Relaxed structures: Pnma Sr3SiO(100) on F-43m AlAs(110)

1 cell of Sr3SiO(100) on 3 of AlAs(110), with [001] along [1-1-2]; the film is strained by −2.4% and −2.5% in the plane and +1.8% along its normal. The learned potential PET-MAD placed the film on the substrate, for up to three pairs of terminations. DFT then relaxed up to 6 Å on each side of the interface, with the rest of the substrate held and the rest of the film rigid, and the same atoms of each slab alone.

The interface (27 Al, 27 As, 14 O, 14 Si and 42 Sr atoms), relaxed in r2SCAN+rVV10:
124
Lattice="4.0073 5.6672 0 -8.0146 5.6672 0 0 0 56" pbc="T T F"
As -2.008 4.08 6.651
As 2 4.08 6.651
As -2.008 9.747 6.651
Al -4.011 5.238 7.33
Al -0.003 5.238 7.33
Al -4.011 10.905 7.33
Al -2.003 2.849 8.773
Al 2.004 2.848 8.773
Al -2.003 8.516 8.773
As -0.001 1.425 8.886
As -4.008 7.093 8.886
As -0.001 7.093 8.886
As -2.003 4.222 10.849
As 2.005 4.222 10.849
As -2.003 9.889 10.849
Al -4.006 5.652 10.889
Al 0.001 5.652 10.889
Al -4.006 11.32 10.889
As 0 1.417 12.872
Al -2.004 2.834 12.872
Al 2.004 2.834 12.872
As -4.007 7.084 12.872
As 0 7.084 12.872
Al -2.004 8.501 12.872
Al 0 0 14.875
As -6.011 4.25 14.875
As -2.004 4.25 14.875
As 2.004 4.25 14.875
Al -4.007 5.667 14.875
Al 0 5.667 14.875
As 0 1.417 16.879
Al -2.004 2.834 16.879
Al 2.004 2.834 16.879
As -4.007 7.084 16.879
As 0 7.084 16.879
Al -2.004 8.501 16.879
Al -7.979 5.646 18.828
Al -0.017 5.636 18.815
As 2.026 4.244 18.897
As -2.047 4.256 18.864
As -2.001 9.889 18.916
Al -4.04 5.723 19.003
As -0.096 7.154 20.741
As 0.077 1.504 20.758
Al -2.025 2.778 20.819
Al -5.88 8.514 20.937
Al -2.129 8.514 20.979
As -4.008 6.946 21.206
Al -0.185 5.096 21.916
Al -3.893 11.015 22.285
As 1.945 4.459 22.866
As -1.965 3.852 22.958
As -2.046 9.749 23.123
Al -3.861 5.351 23.571
Sr -4.791 8.43 24.992
Sr -0.425 5.231 25.159
Sr 2.933 6.318 25.775
Si -3.458 5.815 26.034
Sr -1.43 8.646 26.115
O 0.616 7.08 26.42
O -3.59 10.044 26.448
Si 0.67 3.027 26.895
Sr -2.431 3.217 27.894
Sr -6.227 5.873 27.911
Sr -4.543 9.093 28.444
Sr 0.064 5.88 28.482
Si -1.353 8.736 29.758
Sr 0.379 2.694 30.043
O -1.419 4.435 29.995
Sr -3.205 6.137 29.991
O -5.404 7.24 30.021
Si 2.592 5.817 30.318
Sr -2.745 3.03 31.627
Sr -6.276 5.531 31.628
Sr -0.269 5.532 31.989
Sr -4.749 8.696 31.992
Si -3.425 5.806 33.462
Sr 2.833 6.16 33.551
O 0.605 7.261 33.616
O -3.406 10.094 33.616
Sr -1.623 8.361 33.682
Si 0.627 3.049 33.771
Sr -2.53 3.319 35.242
Sr -6.067 5.821 35.244
Sr -0.052 5.821 35.606
Sr -4.536 8.99 35.609
Si -1.376 8.716 37.075
Sr 0.38 2.694 37.17
O -1.401 4.428 37.233
O -5.406 7.261 37.234
Sr -3.178 6.162 37.295
Si 2.584 5.808 37.387
Sr -2.745 3.03 38.86
Sr -6.276 5.531 38.861
Sr -0.269 5.532 39.222
Sr -4.749 8.696 39.225
Si -3.425 5.806 40.695
Sr 2.833 6.16 40.784
O 0.605 7.261 40.849
O -3.406 10.094 40.849
Sr -1.623 8.361 40.915
Si 0.627 3.049 41.003
Sr -2.53 3.319 42.474
Sr -6.067 5.821 42.477
Sr -0.052 5.821 42.839
Sr -4.536 8.99 42.842
Si -1.387 8.695 44.226
O -1.404 4.441 44.442
O -5.387 7.26 44.443
Sr 0.409 2.732 44.49
Sr -3.185 6.146 44.47
Si 2.555 5.765 44.639
Sr -2.747 2.955 46.006
Sr -6.343 5.501 46.007
Sr -0.374 5.617 46.519
Sr -4.621 8.621 46.518
Si -3.445 5.778 47.755
Si 0.512 2.875 47.875
Sr 2.606 5.84 48.147
O 0.66 7.448 48.104
O -3.242 10.21 48.106
Sr -1.626 8.354 48.467
Sr -2.12 3.5 49.366
Sr -6.036 6.27 49.367

The strained slab of Pnma Sr3SiO(100) alone (14 O, 14 Si and 42 Sr atoms), relaxed in r2SCAN+rVV10:
70
Lattice="4.0073 5.6672 0 -8.0146 5.6672 0 0 0 38.4" pbc="T T F"
Sr -0.722 5.353 7.048
Sr -4.787 8.228 7.048
Sr 2.783 6.121 8.113
O 0.498 7.054 8.349
Sr -1.415 8.685 8.338
O -3.59 9.944 8.35
Si 0.637 3.086 8.634
Si -3.331 5.974 8.564
Sr -2.449 3.207 9.935
Sr -6.234 5.883 9.935
Sr -0.114 5.891 10.418
Sr -4.482 8.979 10.419
Si -1.369 8.749 11.781
Sr 0.38 2.724 11.979
O -1.425 4.4 11.988
Sr -3.239 6.105 11.958
O -5.451 7.247 11.989
Si 2.579 5.831 12.134
Sr -2.763 3.03 13.594
Sr -6.294 5.531 13.595
Sr -0.287 5.532 13.956
Sr -4.767 8.696 13.959
Si -3.443 5.806 15.429
Sr 2.815 6.16 15.518
O 0.587 7.261 15.583
Sr -1.641 8.362 15.649
O -3.424 10.094 15.583
Si 0.609 3.049 15.737
Sr -2.548 3.319 17.208
Sr -6.085 5.821 17.211
Sr -0.07 5.821 17.573
Sr -4.554 8.99 17.576
Si -1.394 8.716 19.042
Sr 0.362 2.694 19.137
O -1.419 4.428 19.199
O -5.424 7.261 19.2
Sr -3.196 6.162 19.261
Si 2.566 5.808 19.354
Sr -2.763 3.03 20.826
Sr -6.294 5.531 20.828
Sr -0.287 5.532 21.189
Sr -4.767 8.696 21.192
Si -3.443 5.806 22.662
Sr 2.815 6.16 22.751
O 0.587 7.261 22.816
O -3.424 10.094 22.816
Sr -1.641 8.362 22.881
Si 0.609 3.049 22.97
Sr -2.548 3.319 24.441
Sr -6.085 5.821 24.444
Sr -0.07 5.821 24.806
Sr -4.554 8.99 24.808
Si -1.405 8.695 26.192
O -1.422 4.441 26.409
Sr -3.203 6.147 26.437
O -5.405 7.26 26.409
Sr 0.391 2.732 26.457
Si 2.537 5.765 26.605
Sr -2.765 2.955 27.972
Sr -6.361 5.501 27.974
Sr -0.392 5.617 28.486
Sr -4.639 8.621 28.485
Si -3.463 5.778 29.722
Si 0.495 2.875 29.841
Sr 2.588 5.84 30.114
O 0.642 7.448 30.07
O -3.26 10.21 30.072
Sr -1.644 8.354 30.434
Sr -2.138 3.5 31.333
Sr -6.054 6.27 31.334
